Relaxed point defects in AlNSiC (Pmn21)

Each is one defect in a periodic cell, named by the atoms that it adds and removes. Nearby atoms may have rearranged, and its site needn't be the most stable one. Unless it was free, the lattice is the bulk crystal's, which may come from another functional.

One interstitial Al atom (Al17C16N16Si16, charge +3), loosely relaxed in r2SCAN:
65
Lattice="-6.1737 5.3464 5.0368 -6.1737 5.3464 -5.0368 -6.1737 -5.3464 5.0368" pbc="T T T"
Al -7.716 4.925 -2.483
C -9.261 2.285 -0.677
C -6.169 2.286 -0.677
C -3.082 2.313 -0.72
C -9.273 7.624 -0.721
N -10.779 4.839 -0.585
N -7.715 4.831 -0.555
Si -10.808 3.12 -0.082
Si -7.716 3.107 -0.056
Si -4.622 3.12 -0.082
Al -9.259 0.437 -0.002
Al -6.173 0.438 -0.001
Al -12.343 0.475 0.025
Al -3.088 0.474 0.024
Al -9.245 5.782 0.019
Si -10.787 8.453 -0.04
Al -12.231 5.734 0.134
C -13.889 3.08 1.799
C -10.869 3.103 1.783
C -4.562 3.104 1.783
C -10.803 8.393 1.816
N -12.34 0.515 1.94
N -3.091 0.515 1.94
C -7.716 3.037 1.852
N -9.276 5.819 1.948
C -13.889 8.418 1.854
N -9.206 0.526 1.988
N -6.226 0.527 1.989
N -12.347 5.855 1.993
Al -7.716 -0.673 2.306
Si -9.381 2.331 2.35
Si -6.05 2.332 2.35
Al -10.813 -0.444 2.538
Al -4.619 -0.444 2.539
Si -12.366 2.235 2.458
Si -3.064 2.235 2.458
Al -7.715 4.921 2.544
Si -9.275 7.535 2.46
Si -12.345 7.592 2.495
Al -13.889 4.898 2.567
Al -10.806 4.914 2.573
Al -7.715 1.298 3.535
C -6.175 -3.034 4.317
C -12.331 2.278 4.316
C -9.224 2.268 4.319
C -6.207 2.268 4.319
N -7.715 -0.407 4.391
N -10.825 -0.507 4.452
N -16.988 4.831 4.486
N -13.889 4.819 4.502
N -10.791 4.832 4.486
N -7.715 4.88 4.471
Si -13.889 3.06 4.947
Si -7.715 -2.239 4.969
Si -10.817 3.107 4.996
Al -12.36 0.436 5.056
Si -7.716 3.234 5.074
Al -9.373 0.388 5.17
C -13.889 2.903 6.795
C -10.8 3.047 6.853
N -12.329 0.473 6.985
N -9.257 0.508 7.029
Si -12.329 2.189 7.496
Si -9.26 2.245 7.532
Al -10.799 -0.432 7.61

One interstitial Al atom (Al17C16N16Si16, charge +2, atomic moments summing to 0.5 μB), loosely relaxed in r2SCAN:
65
Lattice="-6.1737 5.3464 5.0368 -6.1737 5.3464 -5.0368 -6.1737 -5.3464 5.0368" pbc="T T T"
Al -7.716 4.933 -2.492
C -9.259 2.29 -0.693
C -6.171 2.29 -0.693
C -3.08 2.317 -0.713
C -9.27 7.632 -0.712
N -10.759 4.83 -0.586
N -7.716 4.847 -0.586
Si -10.799 3.105 -0.067
Si -7.715 3.121 -0.07
Si -4.631 3.105 -0.067
Al -9.284 0.433 -0.039
Al -6.147 0.432 -0.039
Al -12.336 0.48 0.02
Al -3.095 0.48 0.02
Al -9.232 5.79 0.012
Si -10.785 8.459 -0.036
Al -12.192 5.705 0.163
C -13.889 3.066 1.816
C -10.831 3.072 1.797
C -7.715 3.083 1.795
C -4.599 3.073 1.797
C -10.806 8.39 1.817
N -12.354 0.514 1.936
N -9.315 0.485 1.876
N -6.116 0.486 1.876
N -3.077 0.514 1.936
N -9.261 5.845 1.942
C -13.889 8.416 1.861
N -12.331 5.841 2.007
Al -7.716 -0.518 2.292
Si -9.309 2.254 2.345
Si -6.122 2.254 2.345
Al -10.83 -0.45 2.517
Al -4.602 -0.449 2.517
Si -12.354 2.235 2.462
Si -3.076 2.235 2.462
Al -7.716 4.917 2.525
Si -12.337 7.588 2.493
Si -9.263 7.568 2.463
Al -13.889 4.888 2.557
Al -10.772 4.89 2.557
Al -7.716 1.299 3.779
C -6.177 -3.029 4.324
C -12.334 2.285 4.325
C -9.243 2.269 4.351
C -6.188 2.269 4.351
N -10.846 -0.517 4.45
N -7.716 -0.429 4.479
N -17.01 4.818 4.455
N -13.889 4.828 4.478
N -10.769 4.818 4.455
N -7.715 4.891 4.467
Si -7.715 -2.242 4.992
Al -12.373 0.444 5.049
Si -13.889 3.083 4.963
Si -10.82 3.112 5.001
Si -7.715 3.264 5.094
Al -9.413 0.359 5.2
C -13.889 2.996 6.821
C -10.798 3.044 6.854
N -12.344 0.499 6.979
N -9.274 0.495 7.044
Si -12.341 2.222 7.499
Si -9.268 2.242 7.53
Al -10.833 -0.456 7.594

One interstitial Si atom (Al16C16N16Si17, charge +4), loosely relaxed in r2SCAN:
65
Lattice="-6.1737 5.3464 5.0368 -6.1737 5.3464 -5.0368 -6.1737 -5.3464 5.0368" pbc="T T T"
Al -7.721 4.95 -2.519
C -6.197 2.322 -0.673
C -3.09 2.287 -0.674
C -9.267 7.696 -0.666
C -9.204 2.303 -0.606
N -10.811 4.841 -0.565
N -7.725 4.928 -0.592
Al -6.001 0.436 -0.138
Si -7.68 3.28 -0.126
Al -12.361 0.443 0.041
Al -3.053 0.451 0.039
Si -10.827 3.117 0.012
Si -4.613 3.117 -0.03
Al -9.281 5.844 0.021
Si -10.821 8.461 -0.019
Al -12.33 5.789 0.071
Si -7.975 1.203 0.96
N -6.369 0.547 1.849
C -7.753 2.949 1.785
C -4.646 3.013 1.821
C -10.8 8.419 1.849
C -13.901 3.033 1.869
C -10.829 3.066 1.868
N -9.264 5.848 1.939
C -13.887 8.424 1.852
N -12.33 0.521 1.969
N -3.123 0.516 1.966
N -12.32 5.87 1.997
N -9.164 0.556 2.063
Al -10.794 -0.432 2.535
Si -12.365 2.241 2.519
Si -3.094 2.24 2.512
Si -6.139 2.26 2.545
Al -13.809 4.868 2.474
Al -10.77 4.908 2.531
Al -7.753 4.923 2.544
Si -12.345 7.61 2.475
Si -9.268 7.571 2.5
Al -4.641 -0.449 2.55
Si -9.375 2.297 2.643
Al -7.736 -0.58 2.744
Al -15.578 5.729 4.199
C -6.166 -3.066 4.377
C -6.185 2.267 4.373
C -12.36 2.361 4.381
N -17.091 4.797 4.387
N -10.802 -0.488 4.498
C -9.276 2.286 4.454
N -10.725 4.823 4.457
N -7.718 4.822 4.46
N -7.717 -0.517 4.608
N -13.897 4.979 4.565
Al -12.352 0.511 5.042
Si -7.716 3.12 5.026
Si -7.718 -2.277 5.053
Al -9.274 0.431 5.13
Si -13.907 3.129 5.07
Si -10.811 3.125 5.05
C -13.897 3.046 6.914
C -10.823 3.057 6.916
N -12.404 0.497 6.956
N -9.293 0.481 7.191
Al -10.961 -0.524 7.487
Si -9.248 2.311 7.511
Si -12.365 2.213 7.552

One interstitial Si atom (Al16C16N16Si17, charge +3, atomic moments summing to 0.6 μB), loosely relaxed in r2SCAN:
65
Lattice="-6.1737 5.3464 5.0368 -6.1737 5.3464 -5.0368 -6.1737 -5.3464 5.0368" pbc="T T T"
Al -7.725 4.945 -2.514
C -6.177 2.332 -0.696
C -3.092 2.289 -0.688
C -9.277 2.373 -0.7
C -9.279 7.644 -0.679
N -10.834 4.859 -0.567
N -7.725 4.902 -0.583
Al -6.137 0.418 -0.193
Si -7.715 3.218 -0.155
Al -12.341 0.45 0.031
Al -3.088 0.452 0.029
Si -10.839 3.13 -0.027
Si -4.62 3.118 -0.043
Al -9.285 5.814 0.019
Si -10.79 8.476 -0.016
Al -12.338 5.81 0.065
Si -7.867 1.264 1.239
C -13.905 2.997 1.844
C -7.75 3.003 1.831
C -4.627 3.046 1.822
C -10.844 3.075 1.846
C -13.893 8.433 1.847
C -10.795 8.423 1.84
N -6.334 0.541 1.946
N -9.269 5.838 1.941
N -12.326 0.508 1.956
N -3.13 0.506 1.955
N -12.335 5.877 1.975
N -9.171 0.556 2.147
Al -13.843 4.844 2.435
Si -12.367 2.223 2.505
Si -3.094 2.224 2.503
Al -10.799 4.919 2.531
Si -12.347 7.616 2.468
Si -9.273 7.565 2.483
Al -10.802 -0.44 2.555
Al -4.652 -0.443 2.551
Si -6.094 2.313 2.588
Al -7.74 4.938 2.557
Si -9.41 2.336 2.667
Al -7.737 -0.642 2.772
C -6.182 -3.061 4.355
C -12.343 2.295 4.362
C -6.18 2.309 4.394
N -17.014 4.832 4.423
N -13.858 4.772 4.359
Al -15.444 5.765 4.428
N -10.796 -0.492 4.496
C -9.28 2.322 4.459
N -10.78 4.84 4.458
N -7.719 4.847 4.468
N -7.72 -0.519 4.616
Si -7.724 -2.293 5.05
Si -13.898 3.085 4.993
Si -10.841 3.134 5.04
Si -7.719 3.148 5.035
Al -12.346 0.469 5.053
Al -9.278 0.452 5.124
C -13.903 3.029 6.867
C -10.846 3.073 6.888
N -12.379 0.488 6.973
N -9.277 0.511 7.117
Al -10.878 -0.472 7.529
Si -12.365 2.214 7.528
Si -9.275 2.309 7.494

N in place of one Al atom (Al15C16N17Si16, charge +2), loosely relaxed in r2SCAN:
64
Lattice="-6.1737 5.3464 5.0368 -6.1737 5.3464 -5.0368 -6.1737 -5.3464 5.0368" pbc="T T T"
Al -7.712 4.917 -2.471
C -9.229 2.287 -0.687
C -6.171 2.307 -0.671
C -3.113 2.288 -0.686
C -9.307 7.7 -0.668
N -10.842 4.76 -0.56
N -7.746 4.855 -0.54
Al -6.17 0.455 0.029
Si -10.749 3.041 -0.007
Si -7.707 3.128 -0.023
Si -4.635 3.127 -0.022
Al -9.299 5.783 0.028
Si -10.882 8.442 0.005
Al -9.3 0.493 0.062
Al -3.042 0.493 0.063
Al -12.345 5.739 0.06
C -13.887 3.037 1.841
C -10.801 3.036 1.84
C -13.88 8.423 1.844
C -10.808 8.422 1.844
C -7.709 3.058 1.851
C -4.632 3.058 1.852
N -9.256 0.504 1.976
N -6.171 0.496 1.954
N -3.086 0.504 1.976
N -12.345 5.847 1.985
N -9.265 5.849 1.963
N -12.344 0.517 2.182
Al -7.687 4.924 2.436
Al -7.704 -0.452 2.548
Al -4.638 -0.452 2.548
Si -12.344 2.226 2.507
Si -9.246 2.239 2.496
Si -6.17 2.217 2.481
Si -3.095 2.239 2.496
Si -12.344 7.587 2.508
Si -9.273 7.576 2.488
Al -10.803 -0.43 2.567
Al -13.892 4.894 2.562
Al -10.798 4.893 2.562
C -6.172 -3.435 4.407
C -6.17 2.244 4.354
C -12.344 2.346 4.378
C -9.207 2.355 4.369
N -7.674 -0.588 4.477
N -10.769 -0.492 4.498
N -13.943 4.855 4.496
N -10.746 4.855 4.496
N -17.284 5.057 4.459
N -7.405 5.055 4.46
N -6.171 -4.872 4.677
Si -7.765 -2.308 5.031
Al -12.344 0.46 4.967
Si -13.9 3.133 5.018
Si -10.788 3.133 5.018
Si -7.631 3.097 5.042
Al -9.216 0.438 5.065
N -12.344 0.5 6.892
C -13.885 3.038 6.907
C -10.804 3.038 6.906
N -9.25 0.503 6.999
Si -12.344 2.178 7.406
Al -10.828 -0.422 7.475
Si -9.242 2.231 7.524

N in place of one Al atom (Al15C16N17Si16, charge -2), loosely relaxed in r2SCAN:
64
Lattice="-6.1737 5.3464 5.0368 -6.1737 5.3464 -5.0368 -6.1737 -5.3464 5.0368" pbc="T T T"
Al -7.733 4.895 -2.469
C -9.202 2.33 -0.722
C -6.171 2.309 -0.691
C -3.088 2.251 -0.685
C -9.296 7.692 -0.675
N -10.82 4.833 -0.559
N -7.802 4.829 -0.52
Si -10.885 8.526 -0.06
Al -3.058 0.405 0.016
Al -9.439 0.546 0.033
Al -6.214 0.456 0.024
N -11.512 0.845 0.024
Si -10.751 3.064 -0.037
Si -7.716 3.128 -0.021
Si -4.613 3.088 -0.027
Al -12.35 5.764 0.04
Al -9.293 5.812 0.036
C -13.876 3.022 1.841
C -7.72 3.031 1.835
C -4.634 3.024 1.832
C -10.808 3.05 1.842
C -13.888 8.409 1.81
C -10.818 8.436 1.815
N -9.288 5.867 1.94
N -9.262 0.49 1.965
N -6.183 0.492 1.957
N -3.098 0.497 1.967
N -12.357 5.847 1.971
Al -7.721 -0.462 2.547
Si -9.269 2.219 2.501
Si -6.185 2.224 2.49
Si -3.09 2.228 2.491
Al -7.71 4.906 2.548
Si -12.358 7.598 2.476
Si -9.274 7.579 2.485
Al -4.638 -0.455 2.552
Al -10.822 -0.421 2.562
N -12.374 0.509 2.61
Si -12.345 2.231 2.572
Al -13.913 4.891 2.572
Al -10.8 4.9 2.566
C -6.017 -3.293 4.334
N -17.04 4.917 4.306
C -9.29 2.232 4.361
C -6.212 2.265 4.356
C -12.375 2.441 4.423
N -7.886 4.751 4.374
N -10.737 -0.56 4.512
N -7.658 -0.61 4.471
N -13.97 4.898 4.503
N -10.835 4.866 4.489
Al -12.362 0.471 4.785
Si -7.671 -2.385 5.01
Si -10.808 3.135 5.022
Si -7.754 3.149 4.966
Si -13.922 3.177 5.043
Al -9.225 0.39 5.057
N -12.369 0.488 6.854
C -13.888 3.043 6.914
C -10.787 3.052 6.878
N -9.245 0.501 6.964
Al -10.846 -0.431 7.457
Si -12.318 2.153 7.468
Si -9.236 2.238 7.504

N in place of one Al atom (Al15C16N17Si16, charge -4), loosely relaxed in r2SCAN:
64
Lattice="-6.1737 5.3464 5.0368 -6.1737 5.3464 -5.0368 -6.1737 -5.3464 5.0368" pbc="T T T"
Al -7.709 4.862 -2.475
C -9.222 2.268 -0.705
C -6.153 2.283 -0.698
C -3.077 2.283 -0.707
C -9.235 7.599 -0.666
N -10.769 4.87 -0.589
N -7.78 4.769 -0.52
Si -10.733 3.135 -0.073
Si -10.79 8.483 -0.065
Al -9.316 0.421 0.02
Al -6.137 0.437 0.032
Al -2.863 0.466 0.015
Si -7.705 3.073 -0.026
Si -4.598 3.077 -0.02
Al -12.345 5.755 0.028
Al -9.241 5.785 0.04
C -7.714 2.985 1.821
C -4.649 3.011 1.839
C -10.778 3.05 1.784
C -13.887 8.378 1.803
C -10.792 8.379 1.817
C -13.989 3.18 1.913
N -9.263 5.839 1.939
N -9.261 0.467 1.954
N -6.163 0.473 1.96
N -3.046 0.504 1.954
N -12.335 5.835 1.968
Si -12.414 2.127 2.188
Al -4.599 -0.441 2.522
Si -9.28 2.199 2.486
Si -6.175 2.203 2.495
Si -3.082 2.251 2.514
Al -7.687 4.867 2.511
Si -12.333 7.577 2.466
Si -9.25 7.564 2.477
Al -10.782 -0.492 2.579
Al -7.71 -0.483 2.574
N -12.33 0.426 2.646
Al -13.916 4.944 2.611
Al -10.778 4.871 2.58
C -6.097 -2.962 4.319
C -12.342 2.417 4.317
N -7.883 4.653 4.297
C -9.297 2.215 4.351
C -6.163 2.248 4.354
N -16.826 4.742 4.389
N -10.718 -0.581 4.524
N -7.714 -0.496 4.487
N -13.875 4.891 4.52
N -10.758 4.878 4.499
Al -12.329 0.469 4.721
Si -7.733 3.101 4.943
Si -13.862 3.125 4.989
Si -10.815 3.126 4.985
Si -7.69 -2.339 5.084
Al -9.249 0.407 5.089
N -6.676 -3.799 5.44
N -12.348 0.479 6.893
C -13.888 3.038 6.863
C -10.798 3.062 6.873
N -9.269 0.523 6.996
Si -12.339 2.168 7.503
Si -9.259 2.231 7.507
Al -10.838 -0.447 7.601

N in place of one Al atom (Al15C16N17Si16, charge +1, atomic moments summing to 0.7 μB), loosely relaxed in r2SCAN:
64
Lattice="-6.1737 5.3464 5.0368 -6.1737 5.3464 -5.0368 -6.1737 -5.3464 5.0368" pbc="T T T"
Al -7.706 4.919 -2.46
C -9.239 2.283 -0.686
C -6.17 2.311 -0.67
C -3.102 2.283 -0.686
C -9.302 7.7 -0.67
N -10.847 4.759 -0.557
N -7.763 4.846 -0.532
Al -6.171 0.458 0.03
Si -10.775 3.024 -0.005
Si -7.717 3.123 -0.019
Si -4.624 3.123 -0.019
Al -9.304 5.785 0.031
Si -10.878 8.465 -0.004
Al -9.317 0.485 0.059
Al -3.024 0.485 0.059
Al -12.344 5.745 0.061
C -13.881 3.04 1.846
C -10.807 3.04 1.846
C -7.711 3.051 1.849
C -4.63 3.05 1.849
C -13.882 8.425 1.843
C -10.807 8.425 1.842
N -9.258 0.502 1.978
N -6.171 0.497 1.958
N -3.084 0.502 1.978
N -12.344 5.854 1.988
N -9.268 5.852 1.959
N -12.345 0.512 2.265
Al -7.682 4.924 2.434
Al -4.635 -0.457 2.549
Si -12.344 2.22 2.528
Si -9.253 2.242 2.493
Si -6.17 2.222 2.484
Si -3.088 2.241 2.493
Si -12.344 7.597 2.506
Si -9.267 7.583 2.487
Al -7.707 -0.457 2.55
Al -10.81 -0.428 2.577
Al -13.893 4.894 2.563
Al -10.796 4.894 2.563
C -6.17 -3.412 4.351
C -6.17 2.249 4.358
C -12.344 2.375 4.388
C -9.213 2.354 4.367
N -17.256 5.021 4.427
N -7.432 5.021 4.428
N -7.669 -0.588 4.48
N -10.752 -0.5 4.505
N -13.945 4.865 4.497
N -10.743 4.865 4.497
N -6.171 -4.898 4.677
Al -12.344 0.467 4.928
Si -7.739 -2.323 5.032
Si -13.897 3.14 5.029
Si -10.791 3.14 5.028
Si -7.637 3.118 5.033
Al -9.211 0.438 5.068
N -12.344 0.496 6.865
C -13.886 3.045 6.899
C -10.802 3.045 6.899
N -9.247 0.506 6.996
Si -12.344 2.168 7.434
Al -10.833 -0.423 7.471
Si -9.248 2.236 7.524

N in place of one Al atom (Al15C16N17Si16, charge -1, atomic moments summing to 0.7 μB), loosely relaxed in r2SCAN:
64
Lattice="-6.1737 5.3464 5.0368 -6.1737 5.3464 -5.0368 -6.1737 -5.3464 5.0368" pbc="T T T"
Al -7.731 4.897 -2.482
C -9.219 2.31 -0.696
C -6.167 2.303 -0.685
C -3.076 2.255 -0.683
C -9.305 7.711 -0.675
N -10.827 4.83 -0.562
N -7.799 4.829 -0.535
N -11.568 0.863 -0.06
Al -3.055 0.405 0.022
Al -9.324 0.509 0.048
Al -6.195 0.454 0.03
Si -10.74 3.102 -0.015
Si -7.714 3.126 -0.02
Si -4.612 3.091 -0.023
Al -12.347 5.78 0.046
Al -9.291 5.815 0.034
Si -10.887 8.521 -0.03
C -13.878 3.025 1.843
C -10.81 3.049 1.845
C -7.723 3.032 1.836
C -4.636 3.033 1.838
C -13.899 8.404 1.818
C -10.817 8.435 1.829
N -9.29 5.866 1.941
N -9.263 0.482 1.965
N -6.185 0.493 1.962
N -3.103 0.5 1.971
N -12.354 5.853 1.972
Al -4.64 -0.455 2.546
N -12.367 0.503 2.486
Si -9.267 2.218 2.501
Si -6.187 2.227 2.49
Si -3.096 2.229 2.489
Si -12.364 7.601 2.482
Si -9.272 7.577 2.486
Al -7.716 -0.465 2.554
Al -10.819 -0.43 2.583
Si -12.347 2.22 2.559
Al -13.9 4.89 2.56
Al -10.803 4.9 2.569
Al -7.723 4.899 2.555
C -6.017 -3.326 4.307
N -17.079 5.02 4.327
C -9.288 2.232 4.363
C -6.201 2.285 4.356
C -12.373 2.402 4.41
N -7.866 4.759 4.39
N -10.747 -0.551 4.517
N -7.656 -0.604 4.48
N -13.945 4.878 4.494
N -10.83 4.855 4.492
Al -12.368 0.453 4.833
Si -7.684 -2.359 5.027
Si -10.811 3.124 5.018
Si -7.756 3.15 4.975
Si -13.912 3.157 5.036
Al -9.227 0.395 5.067
N -12.383 0.478 6.85
C -13.89 3.042 6.905
C -10.796 3.046 6.882
N -9.249 0.495 6.981
Al -10.854 -0.424 7.446
Si -12.331 2.147 7.435
Si -9.244 2.234 7.516

N in place of one Al atom (Al15C16N17Si16, charge -3, atomic moments summing to 0.6 μB), loosely relaxed in r2SCAN:
64
Lattice="-6.1737 5.3464 5.0368 -6.1737 5.3464 -5.0368 -6.1737 -5.3464 5.0368" pbc="T T T"
Al -7.712 4.859 -2.482
C -9.209 2.264 -0.703
C -6.154 2.278 -0.696
C -3.094 2.273 -0.708
C -9.239 7.597 -0.671
N -10.77 4.862 -0.584
N -7.774 4.773 -0.529
Si -10.69 3.143 -0.055
Si -10.794 8.484 -0.063
Al -9.309 0.415 0.018
Al -6.146 0.435 0.033
Al -2.934 0.439 0.008
Si -7.695 3.078 -0.023
Si -4.614 3.081 -0.02
Al -12.333 5.764 0.032
Al -9.237 5.785 0.043
C -7.711 3 1.828
C -4.646 3.014 1.839
C -10.772 3.05 1.796
C -13.888 8.374 1.809
C -10.794 8.376 1.817
N -3.055 0.497 1.946
C -13.977 3.147 1.895
N -9.262 5.837 1.944
N -9.256 0.471 1.954
N -6.164 0.473 1.961
N -12.336 5.829 1.966
Si -12.387 2.15 2.269
Al -4.604 -0.446 2.524
Si -9.267 2.202 2.49
Si -6.175 2.206 2.495
Si -3.092 2.233 2.511
Al -7.685 4.875 2.536
Si -12.336 7.574 2.467
Si -9.259 7.56 2.471
Al -10.781 -0.493 2.565
Al -7.711 -0.476 2.553
N -12.331 0.428 2.582
Al -13.909 4.931 2.601
Al -10.78 4.874 2.576
C -6.063 -2.984 4.332
C -12.343 2.402 4.312
N -7.856 4.69 4.341
C -9.286 2.221 4.354
C -6.167 2.251 4.354
N -16.837 4.751 4.399
N -10.723 -0.575 4.513
N -7.7 -0.527 4.483
N -13.874 4.877 4.51
N -10.773 4.863 4.496
Al -12.332 0.459 4.726
Si -13.87 3.12 4.985
Si -10.811 3.114 4.989
Si -7.726 3.112 4.956
Si -7.77 -2.288 5.068
Al -9.252 0.411 5.087
N -6.642 -3.712 5.399
N -12.346 0.486 6.912
C -13.894 3.039 6.862
C -10.801 3.051 6.88
N -9.262 0.509 6.993
Si -12.354 2.173 7.479
Si -9.252 2.221 7.508
Al -10.835 -0.45 7.606

N in place of one Al atom (Al15C16N17Si16, charge +3, atomic moments summing to 0.6 μB), loosely relaxed in r2SCAN:
64
Lattice="-6.1737 5.3464 5.0368 -6.1737 5.3464 -5.0368 -6.1737 -5.3464 5.0368" pbc="T T T"
Al -7.784 4.881 -2.51
C -9.268 2.256 -0.669
C -6.187 2.278 -0.666
C -3.116 2.293 -0.687
C -9.236 7.605 -0.671
N -7.72 4.844 -0.589
N -10.851 4.757 -0.532
Si -10.776 3.055 0.048
Si -7.721 3.12 -0.015
Si -4.667 3.134 -0.034
Si -10.809 8.419 -0.001
Al -9.212 0.425 0.057
Al -6.163 0.439 0.061
Al -3.144 0.499 0.09
Al -9.283 5.734 0.059
Al -12.351 5.774 0.066
N -12.504 0.601 1.57
C -4.631 3.043 1.821
C -13.922 3.078 1.848
C -10.814 8.394 1.844
C -10.79 3.057 1.873
C -7.715 3.086 1.862
C -13.889 8.396 1.878
N -9.256 0.517 1.98
N -6.182 0.502 1.979
N -3.128 0.492 1.985
N -12.335 5.849 1.982
N -9.248 5.839 1.992
Al -10.77 -0.459 2.482
Al -7.707 -0.46 2.548
Si -9.237 2.25 2.515
Si -6.176 2.23 2.485
Si -3.112 2.217 2.498
Si -12.354 2.314 2.457
Si -12.347 7.568 2.515
Si -9.267 7.571 2.489
Al -4.67 -0.475 2.577
Al -13.883 4.929 2.579
Al -10.795 4.908 2.585
Al -7.671 4.934 2.567
C -12.331 2.244 4.316
N -10.815 -0.481 4.418
C -6.164 2.286 4.357
C -9.207 2.368 4.383
N -16.735 4.679 4.4
C -6.234 -3.416 4.509
N -7.701 -0.531 4.477
N -13.848 4.811 4.501
N -10.778 4.832 4.513
N -7.497 5.127 4.62
Si -13.863 3.09 5.02
Si -10.804 3.105 5.035
Si -7.867 -2.176 5.072
Al -12.35 0.421 5.059
Al -9.257 0.472 5.059
Si -7.641 3.099 5.092
N -6.563 -4.619 5.206
C -13.875 3.02 6.908
C -10.841 3.015 6.93
N -12.317 0.455 6.979
N -9.245 0.502 6.979
Si -12.373 2.125 7.524
Si -9.27 2.207 7.537
Al -10.767 -0.474 7.57

N in place of one Si atom (Al16C16N17Si15, charge +1), loosely relaxed in r2SCAN:
64
Lattice="-6.1737 5.3464 5.0368 -6.1737 5.3464 -5.0368 -6.1737 -5.3464 5.0368" pbc="T T T"
Al -7.695 4.877 -2.505
Si -9.224 7.542 -2.495
C -6.182 2.309 -0.662
C -9.271 7.626 -0.659
C -9.306 2.31 -0.639
C -3.06 2.311 -0.638
N -7.738 4.851 -0.564
N -10.828 4.829 -0.523
Al -9.306 0.454 0.048
Al -3.061 0.455 0.048
Si -10.889 3.1 -0.021
Si -7.739 3.125 -0.019
Si -4.627 3.126 -0.017
Al -12.357 5.811 0.048
Al -9.269 5.778 0.045
Si -10.814 8.462 -0.013
Al -12.357 0.397 0.098
Al -6.183 0.472 0.065
C -7.776 3.05 1.847
C -4.591 3.049 1.849
N -12.357 0.279 1.911
C -13.932 8.365 1.851
C -10.782 8.363 1.853
N -9.288 0.502 1.974
N -6.183 0.503 1.987
N -3.078 0.501 1.973
C -13.641 3.025 1.957
C -11.075 3.024 1.954
N -9.267 5.829 1.974
N -12.357 5.869 1.975
Al -10.844 -0.47 2.531
Si -9.315 2.196 2.542
Si -6.184 2.237 2.509
Al -7.716 4.9 2.542
Si -12.358 7.609 2.503
Si -9.248 7.575 2.499
Al -7.731 -0.447 2.563
Al -4.635 -0.447 2.562
N -12.353 2.713 2.618
Al -13.889 4.986 2.593
Al -10.825 4.987 2.594
C -12.357 2.458 4.084
C -6.183 -3.103 4.337
C -9.267 2.279 4.377
C -6.182 2.298 4.371
N -10.802 -0.496 4.472
N -7.713 -0.518 4.515
N -16.982 4.83 4.459
N -7.732 4.832 4.458
N -13.91 4.881 4.493
N -10.803 4.88 4.493
Al -12.357 0.46 4.944
Si -7.65 -2.247 5.02
Si -10.775 3.15 4.975
Si -7.724 3.116 5.022
Si -13.939 3.151 4.977
Al -9.272 0.432 5.082
C -13.881 3.047 6.842
C -10.832 3.047 6.841
N -12.357 0.519 6.914
N -9.274 0.482 7.01
Si -12.357 2.215 7.501
Si -9.292 2.227 7.535
Al -10.825 -0.447 7.579

N in place of one Si atom (Al16C16N17Si15, charge -1), loosely relaxed in r2SCAN:
64
Lattice="-6.1737 5.3464 5.0368 -6.1737 5.3464 -5.0368 -6.1737 -5.3464 5.0368" pbc="T T T"
Al -7.689 4.868 -2.517
Si -9.17 7.542 -2.529
C -9.295 2.3 -0.653
C -6.173 2.301 -0.677
C -3.051 2.3 -0.654
C -9.245 7.621 -0.673
N -7.734 4.831 -0.572
N -10.816 4.823 -0.544
Al -9.288 0.446 0.04
Al -3.058 0.445 0.039
Al -6.173 0.456 0.041
Si -10.866 3.083 0.017
Si -7.731 3.114 -0.03
Si -4.615 3.115 -0.031
Al -12.346 5.793 0.039
Al -9.261 5.775 0.038
Si -10.794 8.451 -0.032
Al -12.347 0.403 0.109
C -7.763 3.032 1.837
C -4.583 3.032 1.836
C -13.921 8.353 1.836
C -10.772 8.353 1.835
N -12.347 0.244 1.911
C -13.72 3.047 1.923
C -10.974 3.047 1.924
N -9.264 0.473 1.968
N -6.173 0.492 1.969
N -3.081 0.473 1.966
N -9.26 5.83 1.967
N -12.347 5.87 1.955
Al -10.83 -0.479 2.52
Si -9.349 2.196 2.508
Si -6.172 2.225 2.491
Al -7.712 4.89 2.526
Si -12.346 7.59 2.482
Si -9.241 7.559 2.489
Al -7.72 -0.463 2.557
Al -4.626 -0.463 2.556
Al -13.856 4.907 2.573
Al -10.837 4.907 2.572
N -12.347 2.969 2.69
C -12.348 2.456 4.139
C -6.172 -3.107 4.34
C -9.274 2.274 4.365
C -6.173 2.286 4.356
N -16.971 4.824 4.449
N -7.722 4.824 4.449
N -10.787 -0.514 4.464
N -7.703 -0.523 4.494
N -13.906 4.881 4.492
N -10.788 4.88 4.492
Al -12.347 0.494 4.889
Si -13.893 3.15 4.985
Si -10.802 3.148 4.983
Si -7.725 3.104 5.006
Si -7.653 -2.264 5.053
Al -9.26 0.428 5.075
N -12.347 0.501 6.913
C -13.87 3.037 6.853
C -10.823 3.037 6.851
N -9.259 0.484 7.005
Si -12.346 2.204 7.507
Si -9.279 2.213 7.526
Al -10.809 -0.457 7.562
